Relaxed crystal structures

La3Co2Si2N3 (I4/mmm), relaxed in r2SCAN:
{"group": "I4/mmm", "cell": {"a": 3.81, "c": 21.779}, "sites": [["La", "2a", 0, 0, 0], ["La", "4e", 0, 0, 0.3787], ["Co", "4d", 0, 0.5, 0.25], ["Si", "4e", 0, 0, 0.1959], ["N", "2b", 0, 0, 0.5], ["N", "4e", 0, 0, 0.1145]]}

ZrCo2Si2 (I4/mmm), relaxed in r2SCAN:
{"group": "I4/mmm", "cell": {"a": 3.72, "c": 9.598}, "sites": [["Zr", "2a", 0, 0, 0], ["Co", "4d", 0, 0.5, 0.25], ["Si", "4e", 0, 0, 0.3772]]}

Co2Be2Si (I4/mmm), relaxed in r2SCAN:
{"group": "I4/mmm", "cell": {"a": 2.678, "c": 12.689}, "sites": [["Si", "2a", 0, 0, 0], ["Co", "4e", 0, 0, 0.3949], ["Be", "4e", 0, 0, 0.2046]]}

Fe2Be2Si (I4/mmm), no spin, relaxed in r2SCAN:
{"group": "I4/mmm", "cell": {"a": 2.667, "c": 12.951}, "sites": [["Si", "2a", 0, 0, 0], ["Fe", "4e", 0, 0, 0.395], ["Be", "4e", 0, 0, 0.2042]]}

Co4Be3Si (I4/mmm), relaxed in r2SCAN:
{"group": "I4/mmm", "cell": {"a": 3.7, "c": 10.421}, "sites": [["Si", "2a", 0, 0, 0], ["Be", "2b", 0, 0, 0.5], ["Be", "4e", 0, 0, 0.2533], ["Co", "8g", 0, 0.5, 0.1275]]}

Cr2CoAl2Si4 (I4/mmm), relaxed in r2SCAN:
{"group": "I4/mmm", "cell": {"a": 3.061, "c": 23.124}, "sites": [["Co", "2a", 0, 0, 0], ["Al", "4e", 0, 0, 0.4446], ["Si", "4e", 0, 0, 0.1172], ["Cr", "4e", 0, 0, 0.3309], ["Si", "4e", 0, 0, 0.2221]]}

Co2Be3Si (I4/mmm), relaxed in r2SCAN:
{"group": "I4/mmm", "cell": {"a": 3.8, "c": 14.938}, "sites": [["Co", "2a", 0, 0, 0], ["Co", "2b", 0, 0, 0.5], ["Co", "4d", 0, 0.5, 0.25], ["Be", "8g", 0, 0.5, 0.0757], ["Si", "4e", 0, 0, 0.1658], ["Be", "4e", 0, 0, 0.338]]}

Co3Be7Si2 (I4/mmm), relaxed in r2SCAN:
{"group": "I4/mmm", "cell": {"a": 3.808, "c": 14.791}, "sites": [["Co", "2a", 0, 0, 0], ["Be", "2b", 0, 0, 0.5], ["Co", "4d", 0, 0.5, 0.25], ["Be", "8g", 0, 0.5, 0.0775], ["Si", "4e", 0, 0, 0.1634], ["Be", "4e", 0, 0, 0.3325]]}

Fe2CoBeSi2 (I4/mmm), relaxed in r2SCAN:
{"group": "I4/mmm", "cell": {"a": 3.8, "c": 16.06}, "sites": [["Si", "2a", 0, 0, 0], ["Si", "2b", 0, 0, 0.5], ["Fe", "8g", 0, 0.5, 0.0843], ["Si", "4e", 0, 0, 0.1675], ["Be", "4e", 0, 0, 0.3356], ["Co", "4d", 0, 0.5, 0.25]]}
